Relaxed structures from a DFT study of a Si dangling bond (backed by two Si and one Ge) near the interface of nitrided SiO2 on Si0.75Ge0.25(110) strained to Si

They can include metastable forms and reference structures, such as a clean host or a free molecule. Learned potentials proposed many of the starting structures, and made any amorphous part.

A periodic cell (Ge48H7N16O136Si262, net moment 1 μB), relaxed in HSE06:
469
Lattice="10.8886 11.5491 0 -10.8886 11.5491 0 -0.7137 -0.4219 31.6983" pbc="T T T"
Si 1.353 7.778 0.524
Si 1.353 19.327 0.524
Si 2.52 5.645 0.688
Si 2.52 17.194 0.688
Si -2.925 5.511 0.933
Si -4.191 7.491 0.916
Si 6.698 7.491 0.916
Si -8.073 9.544 0.892
Si 2.816 9.544 0.893
Si -4.341 11.333 0.938
Si 6.548 11.333 0.939
Si -3.137 13.317 0.873
Si 7.752 13.317 0.874
Si -2.925 17.06 0.933
Si -2.921 9.451 1.04
Si 7.968 9.45 1.04
Si -9.642 11.352 1.004
Si 1.247 11.352 1.004
Si 1.069 3.859 1.106
Si -8.544 13.439 1.08
Si 2.344 13.439 1.08
Si 1.069 15.408 1.106
Si -4.375 15.246 1.157
Si 6.514 15.246 1.157
Ge -0.09 7.608 2.621
Ge -0.09 19.157 2.621
Si -1.579 1.78 2.72
Si 3.78 5.723 2.746
Si -1.579 13.33 2.718
Si 3.78 17.272 2.746
Si -1.569 5.696 2.834
Si -1.569 17.245 2.834
Ge -5.579 7.536 2.871
Ge 5.31 7.536 2.871
Si -6.928 9.498 2.903
Si -1.536 9.514 2.909
Si 3.961 9.498 2.904
Si -5.664 11.428 2.883
Si -0.172 11.423 2.896
Si 5.224 11.428 2.884
Si 10.717 11.423 2.896
Si -7.102 13.293 2.938
Si 3.786 13.293 2.938
Si -1.536 21.063 2.909
Si -0.297 3.754 2.955
Ge -5.789 15.294 3.011
Si -0.297 15.304 2.955
Ge 5.1 15.294 3.012
Si 2.498 5.675 4.724
Si 1.134 7.567 4.73
Si -2.941 13.357 4.681
Si 7.948 13.357 4.683
Si 2.498 17.224 4.724
Si 1.134 19.116 4.73
Si 1.144 3.758 4.804
Si -2.902 5.683 4.788
Ge -8.371 9.496 4.808
Ge 2.517 9.496 4.808
Si -4.301 11.46 4.793
Si 6.588 11.46 4.794
Si -4.261 15.303 4.84
Si 1.144 15.307 4.804
Si 6.627 15.302 4.841
Si -2.902 17.232 4.788
Si -4.282 7.553 4.862
Si 6.607 7.553 4.862
Ge -2.917 9.506 4.853
Ge 7.971 9.505 4.853
Si -9.798 11.409 4.859
Si 1.091 11.409 4.86
Ge -8.421 13.334 4.891
Ge 2.468 13.334 4.891
Ge -1.607 1.786 6.689
Si -1.564 5.696 6.716
Si 3.888 5.657 6.659
Si -0.205 7.599 6.695
Ge -1.606 13.335 6.686
Si -1.564 17.246 6.716
Si 3.889 17.206 6.66
Si -0.205 19.148 6.695
Ge -0.189 3.759 6.769
Si -5.653 7.582 6.761
Si 5.235 7.582 6.761
Si -6.986 9.509 6.768
Si -1.571 9.494 6.816
Si 3.903 9.509 6.768
Si -5.606 11.41 6.763
Si -0.229 11.394 6.773
Si 5.283 11.41 6.764
Si 10.659 11.394 6.773
Ge -6.974 13.364 6.837
Ge 3.914 13.364 6.838
Si -5.601 15.315 6.761
Ge -0.188 15.309 6.769
Si 5.287 15.315 6.763
Si -1.571 21.043 6.816
Ge 2.524 5.666 8.639
Si 1.142 7.612 8.641
Ge 2.525 17.215 8.639
Si 1.142 19.161 8.641
Si 1.159 3.714 8.732
Ge -2.931 5.675 8.674
Si -4.321 7.612 8.707
Si 6.567 7.613 8.707
Si -8.345 9.487 8.688
Si -2.926 9.504 8.735
Si 2.543 9.487 8.688
Si 7.963 9.504 8.736
Ge -9.733 11.43 8.716
Si -4.274 11.422 8.704
Ge 1.155 11.43 8.717
Si 6.614 11.422 8.705
Si -2.944 13.349 8.678
Si 7.945 13.349 8.682
Si -4.288 15.268 8.689
Si 1.159 15.263 8.732
Si 6.6 15.268 8.691
Ge -2.931 17.225 8.674
Si -8.364 13.376 8.774
Si 2.524 13.376 8.775
Si -1.58 1.796 10.612
Si -0.185 3.686 10.646
Si 3.884 5.698 10.598
Si -5.652 7.596 10.64
Si -0.166 7.637 10.617
Si 5.236 7.596 10.64
Si -7.044 9.472 10.645
Si 3.844 9.473 10.646
Si -1.58 13.345 10.607
Si -0.185 15.235 10.647
Ge -5.657 15.288 10.641
Ge 5.232 15.287 10.643
Si 3.884 17.246 10.598
Si -0.166 19.187 10.616
Si -0.22 -0.118 10.671
Ge -1.516 5.669 10.657
Si -1.565 9.514 10.658
Ge -5.664 11.419 10.673
Si -0.22 11.431 10.673
Ge 5.224 11.419 10.675
Si -7.052 13.358 10.706
Si 3.836 13.358 10.708
Ge -1.516 17.218 10.656
Si -1.565 21.063 10.658
Ge 2.487 5.678 12.528
Si -2.944 13.346 12.524
Si 7.946 13.346 12.532
Ge 2.486 17.226 12.529
Si 1.148 3.692 12.575
Ge -2.948 5.668 12.636
Si -4.334 7.604 12.582
Si 1.122 7.638 12.587
Si 6.554 7.603 12.582
Si -8.36 9.517 12.591
Ge -2.921 9.515 12.639
Si 2.528 9.518 12.592
Ge 7.966 9.515 12.639
Si -9.717 11.425 12.573
Si 1.169 11.426 12.577
Si -4.289 15.244 12.585
Si 1.146 15.241 12.578
Si 6.599 15.243 12.589
Ge -2.947 17.217 12.635
Si 1.122 19.187 12.586
Si -4.303 11.458 12.654
Si 6.585 11.458 12.656
Si -8.363 13.335 12.655
Si 2.524 13.335 12.658
Ge -1.603 1.803 14.499
Si -0.234 3.747 14.463
Ge 3.933 5.658 14.488
Si -0.218 7.599 14.534
Si 5.261 7.649 14.525
Si -5.626 7.651 14.525
Si -6.986 9.561 14.514
Si 3.902 9.56 14.514
Ge -11.06 11.4 14.544
Ge -1.606 13.352 14.492
Si -5.655 15.217 14.479
Si 5.233 15.217 14.482
Si -0.236 15.296 14.466
Ge 3.936 17.209 14.486
Si -0.219 19.149 14.533
Si -1.547 5.671 14.569
Si -1.575 9.494 14.624
Si -5.596 11.435 14.639
Ge -0.174 11.401 14.55
Si 5.291 11.435 14.641
Si -7.022 13.314 14.614
Si 3.864 13.314 14.618
Si -1.547 17.221 14.569
Si -1.575 21.044 14.623
Si 1.112 3.727 16.346
Si 1.116 15.28 16.344
Si 2.499 5.599 16.368
Ge 1.278 7.624 16.402
Si -4.223 7.668 16.413
Si 6.666 7.67 16.412
Si -8.302 9.602 16.448
Si 2.587 9.602 16.448
Si -4.356 15.245 16.396
Si 6.534 15.243 16.399
Si 2.502 17.152 16.364
Ge 1.277 19.174 16.401
Ge -2.98 5.647 16.499
Ge -2.968 13.337 16.527
Ge 7.927 13.337 16.524
Si -8.461 13.367 16.505
Si 2.423 13.366 16.511
Ge -2.981 17.197 16.498
Si -2.816 9.522 16.629
Si 8.073 9.523 16.629
Si -9.778 11.422 16.554
Si 1.106 11.421 16.561
Si -4.309 11.349 16.667
Si 6.58 11.352 16.668
Si 3.923 5.644 18.176
Si -5.671 7.569 18.202
Si 5.217 7.57 18.201
Si 3.922 17.194 18.176
Si -0.158 3.783 18.287
Si -1.446 5.712 18.308
Si -5.68 15.266 18.297
Si -0.159 15.338 18.287
Si 5.207 15.267 18.299
Si -1.45 17.263 18.309
Si -1.542 1.878 18.43
Si -0.009 7.521 18.37
Si -7.089 9.387 18.45
Si 3.799 9.388 18.449
Si -7.144 13.335 18.442
Si 3.743 13.336 18.445
Si -1.518 13.43 18.39
Si -0.009 19.069 18.369
Si -0.244 -0.06 18.525
Si -0.255 11.487 18.539
Si -1.414 9.394 18.596
Si -5.818 11.447 18.551
Si 5.069 11.447 18.552
Si -1.408 20.946 18.593
O 0.945 3.985 19.51
O 0.941 15.53 19.511
O -4.557 15.551 19.504
O 6.327 15.556 19.509
H -2.393 1.936 19.649
O 3.196 5.856 19.637
O -8.149 8.912 19.635
O 2.741 8.911 19.635
O 3.194 17.405 19.637
O -4.932 7.46 19.665
O 5.958 7.462 19.662
O -10.168 11.791 19.821
O 0.719 11.791 19.825
O -1.819 5.935 19.921
O -1.821 17.488 19.922
N 0.651 7.107 19.975
O -2.269 9.05 19.965
N 0.65 18.656 19.975
O -2.262 20.608 19.966
O -5.265 11.958 20.07
O 5.621 11.958 20.073
N -7.729 12.968 20.1
N 3.157 12.968 20.103
Si 1.86 8.081 20.738
Si 1.858 19.631 20.737
Si -9.226 12.607 20.84
Si 1.661 12.608 20.844
Si -0.602 6.353 20.949
Si -0.603 17.903 20.95
Si -6.272 12.844 21.036
Si 4.615 12.844 21.039
Si 1.052 3.928 21.132
Si 1.049 15.476 21.134
Si -4.888 15.591 21.098
Si 5.995 15.593 21.102
Si 3.449 5.695 21.23
Si -4.971 7.142 21.242
Si 5.921 7.142 21.239
Si 3.445 17.245 21.23
O -5.936 14.4 21.313
O 4.95 14.4 21.316
O 0.903 2.354 21.481
N -5.699 5.556 21.515
Si -2.349 8.474 21.485
O 0.903 13.904 21.486
N -5.695 17.104 21.511
Si -2.346 20.027 21.484
O 2.514 4.439 21.648
O 1.122 9.249 21.595
O 2.511 15.989 21.648
O 1.12 20.8 21.594
O -3.466 7.333 21.721
O -3.463 18.886 21.718
N -0.216 4.898 21.81
N -0.218 16.448 21.81
O -3.562 3.571 21.908
N 2.833 7.175 21.893
O -1.056 7.587 21.907
O -3.557 15.118 21.902
N 2.83 18.726 21.893
O -1.055 19.139 21.908
O -5.745 8.306 22.067
O 5.146 8.304 22.067
O -8.881 11.675 22.1
O 2.006 11.675 22.102
O -2.596 9.777 22.381
O 8.292 9.78 22.382
O -6.208 12.217 22.517
O 4.68 12.217 22.519
O -2.641 12.471 22.528
O 8.244 12.473 22.533
Si -9.166 10.231 22.719
Si 1.724 10.23 22.721
Si -3.082 2.441 22.994
Si -7.072 8.139 22.974
Si 3.819 8.138 22.974
Si -3.079 13.988 22.988
O -7.793 9.555 23.244
O 3.099 9.555 23.243
Si -2.835 11.043 23.329
Si 8.052 11.044 23.333
Si -0.876 4.518 23.371
Si -0.876 16.066 23.371
O -1.712 3.117 23.558
O -1.711 14.665 23.556
O -1.898 5.668 23.861
O -10.201 10.423 23.908
O 0.691 10.418 23.911
O -4.338 11.064 23.94
O 6.548 11.064 23.943
Si -5.366 12.32 23.895
Si 5.521 12.321 23.898
O -4.401 13.668 23.934
O 6.485 13.669 23.939
O -1.9 17.216 23.861
O 0.476 4.477 24.275
O 0.475 16.026 24.275
O -6.64 7.587 24.437
O 4.25 7.588 24.437
O -1.812 10.874 24.558
O 9.074 10.873 24.561
O -4.134 6.843 24.74
O -4.133 18.393 24.741
Si -0.326 10.619 25.116
O -6.457 12.231 25.098
O 4.429 12.23 25.1
Si -0.327 22.169 25.115
Si -2.725 6.157 25.169
Si -2.725 17.707 25.169
Si -5.556 6.998 25.491
Si 5.333 6.999 25.492
O 0.79 6.811 25.623
O 0.791 18.36 25.623
Si 0.923 5.178 25.651
Si 0.924 16.727 25.651
O -6.091 5.553 25.913
O 4.798 5.553 25.913
O -1.84 7.29 25.899
O -1.838 18.841 25.897
O 0.06 0.395 25.966
O -0.21 9.297 26.048
O 0.06 11.943 25.966
O -0.207 20.846 26.046
O 2.39 4.631 26.063
H -3.005 5.023 26.057
O 2.39 16.179 26.063
H -3.004 16.575 26.06
Si -0.367 7.719 26.366
Si -0.365 19.268 26.365
O -5.881 10.149 26.534
O 5.006 10.149 26.535
Si -6.735 11.495 26.515
Si 4.153 11.495 26.517
O -0.235 4.739 26.695
O -0.234 16.288 26.695
Si 3.824 4.707 26.846
Si 3.824 16.256 26.845
O -5.341 7.76 26.916
O 5.548 7.76 26.917
O -8.254 11.055 26.923
O 2.633 11.054 26.924
O -6.226 14.883 27.068
O 4.663 14.883 27.069
Si -0.419 0.789 27.457
Si -0.419 12.338 27.457
O -1.902 11.693 27.608
O 8.986 11.693 27.608
O -0.435 2.368 27.715
Si -5.253 9.189 27.655
Si 5.635 9.189 27.656
O -6.175 12.405 27.712
O 4.713 12.404 27.714
O -0.435 13.916 27.714
O -3.728 9.667 27.889
O 7.16 9.668 27.889
O -0.265 7.468 27.961
O -0.264 19.018 27.96
Si -0.18 3.917 28.065
Si -0.18 15.466 28.065
O 3.561 5.346 28.314
Si -6.04 13.875 28.323
Si 4.848 13.875 28.323
O 3.561 16.895 28.314
Si -8.969 10.729 28.355
Si 1.919 10.729 28.357
O -10.252 11.686 28.504
O 0.636 11.686 28.505
O -9.378 9.188 28.617
O 1.509 9.188 28.618
Si -2.672 10.662 28.583
Si 8.217 10.662 28.583
O 1.27 4.159 28.71
O 1.27 15.708 28.71
O -1.274 4.529 29.085
O -6.072 9.22 29.082
O 4.817 9.22 29.083
O -1.273 16.078 29.086
Si 0.701 7.887 29.18
O -4.688 13.841 29.207
O 6.2 13.841 29.208
Si 0.702 19.437 29.179
Si 2.314 5.218 29.349
O -1.533 9.739 29.256
O -7.247 14.277 29.299
O 3.641 14.277 29.3
Si 2.315 16.767 29.349
O -1.533 21.288 29.255
O 1.749 6.71 29.48
O 1.75 18.26 29.479
O -7.909 11.051 29.552
O 2.979 11.05 29.554
O -3.439 11.552 29.689
O 7.45 11.552 29.689
O -2.29 2.396 30.012
O -2.29 13.945 30.011
Si -3.628 13.079 30.196
Si 7.26 13.079 30.197
Si -6.878 10.007 30.267
Si 4.011 10.007 30.268
Si -1.752 3.843 30.465
Si -1.752 15.392 30.465
N -0.092 8.038 30.717
H -8.189 12.536 30.731
H 2.699 12.536 30.731
N -0.091 19.588 30.716
Si -1.203 9.35 30.781
Si -1.203 20.899 30.781
N 2.645 4.654 30.936
Si -7.46 14.658 30.853
Si 3.428 14.659 30.853
N 2.645 16.203 30.936
O -2.799 4.811 31.224
O -5.897 10.875 31.206
O 4.992 10.875 31.207
O -2.799 16.359 31.223
O -7.759 9.076 31.267
O 3.129 9.075 31.268
O -0.506 3.516 31.412
H -5.797 7.114 31.423
H 5.092 7.114 31.422
N -8.273 13.289 31.406
N 2.615 13.289 31.406
O -0.507 15.064 31.412
O -2.589 8.94 31.473
O -0.558 10.665 31.483
O -6.017 14.897 31.514
O 4.871 14.896 31.515
O -2.589 20.489 31.473
O -0.558 22.215 31.483

A periodic cell (Ge48H7N16O136Si262, charge -1), relaxed in HSE06:
469
Lattice="10.8886 11.5491 0 -10.8886 11.5491 0 -0.7137 -0.4219 31.6983" pbc="T T T"
Si 1.352 7.779 0.523
Si 1.352 19.327 0.525
Si 2.519 5.646 0.688
Si 2.52 17.194 0.688
Si -2.924 5.51 0.933
Si -4.19 7.491 0.917
Si 6.699 7.491 0.918
Si -8.072 9.543 0.893
Si 2.816 9.544 0.892
Si -4.342 11.332 0.939
Si 6.547 11.332 0.939
Si -3.138 13.317 0.873
Si 7.752 13.317 0.873
Si -2.924 17.059 0.934
Si -2.92 9.451 1.04
Si 7.969 9.451 1.041
Si -9.641 11.352 1.006
Si 1.247 11.352 1.005
Si 1.068 3.859 1.106
Si -8.543 13.439 1.082
Si 2.346 13.439 1.081
Si 1.069 15.407 1.107
Si -4.375 15.246 1.159
Si 6.514 15.246 1.157
Ge -0.09 7.608 2.622
Ge -0.09 19.157 2.623
Si -1.579 1.781 2.72
Si 3.78 5.723 2.747
Si -1.579 13.33 2.72
Si 3.78 17.272 2.747
Si -1.569 5.696 2.835
Si -1.569 17.245 2.836
Ge -5.578 7.536 2.872
Ge 5.311 7.536 2.872
Si -6.928 9.498 2.904
Si -1.536 9.514 2.91
Si 3.96 9.498 2.904
Si -5.664 11.428 2.885
Si -0.171 11.423 2.897
Si 5.225 11.428 2.885
Si 10.717 11.423 2.897
Si -7.101 13.293 2.939
Si 3.788 13.293 2.938
Si -1.536 21.063 2.911
Si -0.296 3.755 2.956
Ge -5.788 15.294 3.014
Si -0.296 15.304 2.957
Ge 5.101 15.294 3.013
Si 2.499 5.675 4.726
Si 1.135 7.567 4.731
Si -2.939 13.357 4.685
Si 7.948 13.357 4.685
Si 2.499 17.224 4.726
Si 1.135 19.116 4.732
Si 1.144 3.758 4.806
Si -2.901 5.683 4.789
Ge -8.37 9.496 4.81
Ge 2.518 9.496 4.81
Si -4.3 11.461 4.795
Si 6.588 11.46 4.795
Si -4.261 15.303 4.844
Si 1.144 15.307 4.807
Si 6.628 15.303 4.843
Si -2.901 17.232 4.791
Si -4.282 7.554 4.864
Si 6.607 7.553 4.864
Ge -2.916 9.506 4.855
Ge 7.972 9.505 4.855
Si -9.797 11.409 4.861
Si 1.091 11.409 4.861
Ge -8.42 13.334 4.893
Ge 2.469 13.334 4.892
Ge -1.606 1.786 6.691
Si -1.564 5.697 6.718
Si 3.889 5.657 6.663
Si -0.204 7.599 6.697
Ge -1.607 13.335 6.692
Si -1.564 17.245 6.719
Si 3.889 17.206 6.662
Si -0.204 19.147 6.697
Ge -0.187 3.76 6.771
Si -5.652 7.581 6.763
Si 5.236 7.581 6.764
Si -6.985 9.509 6.77
Si -1.57 9.495 6.819
Si 3.903 9.508 6.771
Si -5.604 11.41 6.766
Si -0.227 11.395 6.775
Si 5.284 11.41 6.765
Si 10.661 11.394 6.775
Ge -6.973 13.364 6.84
Ge 3.914 13.364 6.84
Si -5.599 15.315 6.766
Ge -0.187 15.308 6.773
Si 5.288 15.315 6.765
Si -1.57 21.043 6.818
Ge 2.526 5.666 8.643
Si 1.143 7.613 8.644
Ge 2.526 17.214 8.643
Si 1.143 19.161 8.644
Si 1.161 3.714 8.734
Ge -2.929 5.676 8.677
Si -4.32 7.613 8.709
Si 6.569 7.611 8.71
Si -8.343 9.487 8.691
Si -2.923 9.504 8.739
Si 2.545 9.488 8.692
Si 7.964 9.503 8.738
Ge -9.732 11.43 8.72
Si -4.273 11.422 8.708
Ge 1.155 11.43 8.721
Si 6.615 11.421 8.707
Si -2.941 13.349 8.687
Si 7.945 13.348 8.684
Si -4.287 15.268 8.694
Si 1.159 15.263 8.737
Si 6.601 15.269 8.693
Ge -2.928 17.224 8.679
Si -8.363 13.376 8.777
Si 2.525 13.376 8.777
Si -1.579 1.796 10.614
Si -0.183 3.687 10.649
Si 3.886 5.697 10.603
Si -5.651 7.596 10.643
Si -0.164 7.638 10.62
Si 5.238 7.596 10.644
Si -7.041 9.473 10.649
Si -1.581 13.346 10.62
Ge -5.654 15.288 10.648
Ge 5.232 15.288 10.645
Si 3.885 17.247 10.603
Si -0.163 19.186 10.62
Si -0.219 -0.119 10.675
Ge -1.515 5.67 10.661
Si -1.564 9.515 10.663
Si 3.845 9.471 10.65
Ge -5.66 11.42 10.68
Si -0.219 11.433 10.677
Ge 5.225 11.419 10.677
Si -7.049 13.359 10.709
Si 3.836 13.359 10.711
Si -0.183 15.234 10.653
Ge -1.514 17.217 10.664
Si -1.564 21.062 10.66
Ge 2.493 5.678 12.536
Si -2.932 13.347 12.548
Si 7.946 13.345 12.533
Ge 2.487 17.224 12.533
Si 1.151 3.693 12.577
Ge -2.948 5.669 12.639
Si -4.334 7.606 12.585
Si 1.125 7.638 12.591
Si 6.555 7.6 12.587
Si -8.354 9.518 12.597
Ge -2.92 9.518 12.646
Si 2.528 9.52 12.596
Ge 7.966 9.513 12.641
Si -9.714 11.425 12.576
Si 1.167 11.426 12.583
Si -4.285 15.24 12.593
Si 1.144 15.241 12.586
Si 6.599 15.244 12.591
Ge -2.944 17.214 12.644
Si 1.126 19.187 12.591
Si -4.298 11.464 12.661
Si 6.586 11.457 12.659
Si -8.36 13.335 12.659
Si 2.524 13.335 12.659
Ge -1.601 1.803 14.499
Si -0.233 3.749 14.462
Ge 3.944 5.651 14.496
Si -5.628 7.649 14.528
Si -0.221 7.608 14.534
Si 5.261 7.65 14.53
Si -6.974 9.57 14.518
Si 3.898 9.559 14.522
Ge -11.06 11.398 14.545
Ge -1.628 13.354 14.542
Si -5.637 15.211 14.496
Si 5.229 15.216 14.481
Si -0.234 15.282 14.476
Ge 3.929 17.207 14.496
Si -0.219 19.141 14.534
Si -1.544 5.675 14.57
Si -1.571 9.507 14.629
Ge -0.173 11.417 14.555
Si 5.287 11.435 14.64
Si -7.013 13.315 14.614
Si 3.859 13.314 14.622
Si -1.545 17.21 14.578
Si -1.571 21.039 14.623
Si -5.579 11.443 14.654
Si 1.118 3.728 16.342
Si 2.495 5.606 16.364
Ge 1.277 7.632 16.401
Si -4.217 7.68 16.408
Si 6.67 7.66 16.413
Si -8.3 9.599 16.445
Si 2.569 9.621 16.448
Si -4.32 15.205 16.404
Si 6.534 15.246 16.395
Si 1.08 15.269 16.383
Si 2.482 17.13 16.366
Ge 1.282 19.169 16.398
Ge -2.983 5.652 16.496
Ge 7.923 13.338 16.52
Si -8.454 13.367 16.504
Si 2.408 13.365 16.503
Ge -2.981 17.186 16.507
Si -2.813 9.534 16.637
Si 8.07 9.519 16.625
Si -9.771 11.422 16.551
Si 1.075 11.43 16.585
Si -4.277 11.387 16.677
Si 6.58 11.35 16.665
Ge -2.866 13.346 16.661
Si 3.921 5.643 18.169
Si -5.674 7.571 18.19
Si 5.211 7.573 18.197
Si 3.918 17.196 18.163
Si -0.16 3.789 18.277
Si -1.443 5.725 18.299
Si -0.23 15.205 18.312
Si -5.671 15.272 18.288
Si 5.202 15.267 18.292
Si -1.427 17.204 18.3
Si -1.537 1.877 18.421
Si -0.021 7.548 18.364
Si -7.086 9.393 18.444
Si 3.793 9.391 18.44
Si -7.135 13.338 18.442
Si 3.737 13.336 18.433
Si -0.015 19.039 18.356
Si -5.805 11.449 18.547
Si 5.066 11.45 18.547
Si -11.133 11.481 18.517
Si -0.325 11.607 18.535
Si -1.394 9.45 18.597
Si -1.403 20.93 18.581
Si -1.752 13.446 18.783
O 0.941 3.988 19.504
O 0.919 15.51 19.502
O -4.575 15.589 19.509
O 6.323 15.554 19.503
H -2.389 1.935 19.64
O 3.198 5.851 19.634
O -8.145 8.917 19.633
O 2.746 8.911 19.637
O 3.199 17.414 19.627
O -4.939 7.46 19.655
O 5.938 7.468 19.666
O -10.173 11.79 19.818
O 0.733 11.803 19.795
O -1.818 5.933 19.914
O -1.813 17.483 19.909
N 0.648 7.111 19.967
O -2.259 9.06 19.961
N 0.652 18.654 19.967
O -2.263 20.606 19.956
O -5.28 11.939 20.083
O 5.623 11.959 20.068
N -7.734 12.973 20.099
N 3.161 12.976 20.096
Si 1.855 8.083 20.73
Si 1.857 19.63 20.726
Si -9.23 12.609 20.833
Si 1.657 12.609 20.827
Si -0.603 6.357 20.94
Si -0.601 17.896 20.937
Si -6.277 12.844 21.035
Si 4.613 12.847 21.03
Si 1.049 3.929 21.125
Si 1.044 15.466 21.116
Si -4.894 15.598 21.1
Si 5.994 15.595 21.096
Si 3.445 5.696 21.227
Si -4.971 7.142 21.231
Si 5.912 7.145 21.241
Si 3.442 17.245 21.219
O -5.933 14.398 21.31
O 4.956 14.398 21.323
O 0.897 2.356 21.476
N -5.7 5.557 21.509
Si -2.348 8.48 21.472
O 0.917 13.9 21.502
N -5.704 17.109 21.524
Si -2.346 20.022 21.471
O 2.509 4.44 21.646
O 1.115 9.245 21.593
O 2.507 15.99 21.631
O 1.118 20.797 21.588
O -3.466 7.336 21.707
O -3.469 18.888 21.712
N -0.217 4.902 21.805
N -0.213 16.448 21.808
O -3.559 3.576 21.902
N 2.826 7.176 21.89
O -1.06 7.586 21.903
O -3.568 15.137 21.919
N 2.829 18.726 21.887
O -1.057 19.132 21.897
O -5.741 8.305 22.064
O 5.143 8.308 22.076
O -8.894 11.678 22.099
O 2.013 11.668 22.083
O -2.601 9.772 22.386
O 8.297 9.777 22.373
O -6.221 12.225 22.522
O 4.68 12.215 22.512
O -2.644 12.47 22.539
O 8.245 12.473 22.523
Si -9.166 10.229 22.71
Si 1.72 10.232 22.709
Si -3.082 2.442 22.983
Si -7.072 8.139 22.963
Si 3.81 8.138 22.971
Si -3.081 13.992 22.982
O -7.791 9.557 23.235
O 3.087 9.552 23.249
Si -2.842 11.041 23.328
Si 8.054 11.042 23.319
Si -0.877 4.519 23.362
Si -0.876 16.065 23.361
O -1.712 3.117 23.552
O -1.713 14.667 23.555
O -1.899 5.667 23.859
O -10.194 10.412 23.91
O 0.684 10.432 23.899
O -4.347 11.063 23.939
O 6.552 11.063 23.934
Si -5.368 12.325 23.892
Si 5.523 12.319 23.886
O -4.403 13.669 23.934
O 6.488 13.667 23.932
O -1.896 17.218 23.86
O 0.472 4.475 24.273
O 0.471 16.024 24.277
O -6.643 7.592 24.432
O 4.24 7.585 24.439
O 9.077 10.877 24.549
O -1.822 10.867 24.563
O -4.135 6.846 24.738
O -4.137 18.394 24.738
Si -0.331 10.62 25.105
O -6.457 12.236 25.101
O 4.435 12.23 25.095
Si -0.328 22.165 25.107
Si -2.727 6.159 25.163
Si -2.728 17.704 25.162
Si -5.559 7.003 25.484
Si 5.329 6.999 25.486
Si 0.921 5.177 25.646
O 0.79 6.81 25.622
Si 0.918 16.728 25.648
O 0.786 18.361 25.625
O -6.095 5.557 25.911
O 4.797 5.553 25.914
O -1.84 7.292 25.895
O -1.846 18.836 25.901
O 0.059 0.391 25.962
O -0.204 9.298 26.039
O 0.056 11.942 25.962
O -0.218 20.846 26.046
O 2.387 4.63 26.062
H -3.007 5.029 26.056
O 2.386 16.183 26.065
H -3.01 16.571 26.052
Si -0.366 7.721 26.359
Si -0.373 19.268 26.364
O -5.881 10.152 26.535
O 5.012 10.152 26.535
Si -6.735 11.498 26.513
Si 4.156 11.496 26.51
O -0.235 4.738 26.694
O -0.236 16.29 26.698
Si 3.821 4.707 26.843
Si 3.821 16.26 26.843
O -5.344 7.762 26.913
O 5.544 7.76 26.914
O -8.254 11.055 26.923
O 2.637 11.053 26.919
O -6.229 14.882 27.069
O 4.661 14.888 27.068
Si -0.42 0.785 27.451
Si -0.42 12.336 27.452
O -1.904 11.694 27.609
O 8.985 11.691 27.605
O -0.436 2.364 27.712
Si -5.255 9.189 27.653
Si 5.635 9.187 27.654
O -6.179 12.404 27.716
O 4.71 12.408 27.709
O -0.434 13.914 27.715
O -3.73 9.665 27.891
O 7.161 9.662 27.891
O -0.267 7.473 27.956
O -0.27 19.021 27.961
Si -0.18 3.913 28.063
Si -0.179 15.464 28.065
O 3.558 5.345 28.312
Si -6.042 13.875 28.323
Si 4.847 13.878 28.32
O 3.56 16.897 28.313
Si -8.97 10.728 28.353
Si 1.921 10.727 28.351
O -10.254 11.684 28.501
O 0.637 11.684 28.499
O -9.379 9.186 28.615
O 1.512 9.186 28.615
Si -2.673 10.662 28.582
Si 8.216 10.661 28.581
O 1.269 4.153 28.71
O 1.271 15.704 28.711
O -1.273 4.525 29.084
O -6.074 9.22 29.081
O 4.816 9.219 29.081
O -1.272 16.075 29.088
Si 0.699 7.887 29.176
O -4.69 13.842 29.208
O 6.2 13.842 29.205
Si 0.698 19.436 29.177
Si 2.312 5.215 29.347
O -1.534 9.74 29.255
O -7.248 14.278 29.301
O 3.641 14.278 29.299
Si 2.313 16.766 29.348
O -1.533 21.291 29.257
O 1.744 6.707 29.475
O 1.744 18.257 29.477
O -7.912 11.049 29.553
O 2.979 11.05 29.55
O -3.442 11.552 29.687
O 7.447 11.553 29.685
O -2.292 2.395 30.011
O -2.292 13.944 30.011
Si -3.631 13.079 30.197
Si 7.258 13.079 30.195
Si -6.88 10.006 30.267
Si 4.01 10.007 30.266
Si -1.751 3.841 30.465
Si -1.751 15.389 30.466
N -0.092 8.039 30.714
H -8.193 12.537 30.729
H 2.694 12.538 30.726
N -0.092 19.588 30.716
Si -1.202 9.351 30.781
Si -1.203 20.9 30.782
N 2.643 4.654 30.935
Si -7.462 14.659 30.854
Si 3.427 14.659 30.852
N 2.645 16.204 30.935
O -2.797 4.809 31.223
O -5.898 10.873 31.206
O 4.991 10.874 31.206
O -2.797 16.358 31.225
O -7.76 9.074 31.266
O 3.128 9.075 31.265
O -0.506 3.511 31.411
H -5.794 7.115 31.422
H 5.095 7.115 31.422
N -8.275 13.289 31.405
N 2.613 13.289 31.403
O -0.506 15.058 31.413
O -2.589 8.942 31.473
O -0.557 10.666 31.482
O -6.02 14.897 31.517
O 4.87 14.895 31.515
O -2.589 20.491 31.473
O -0.557 22.216 31.484
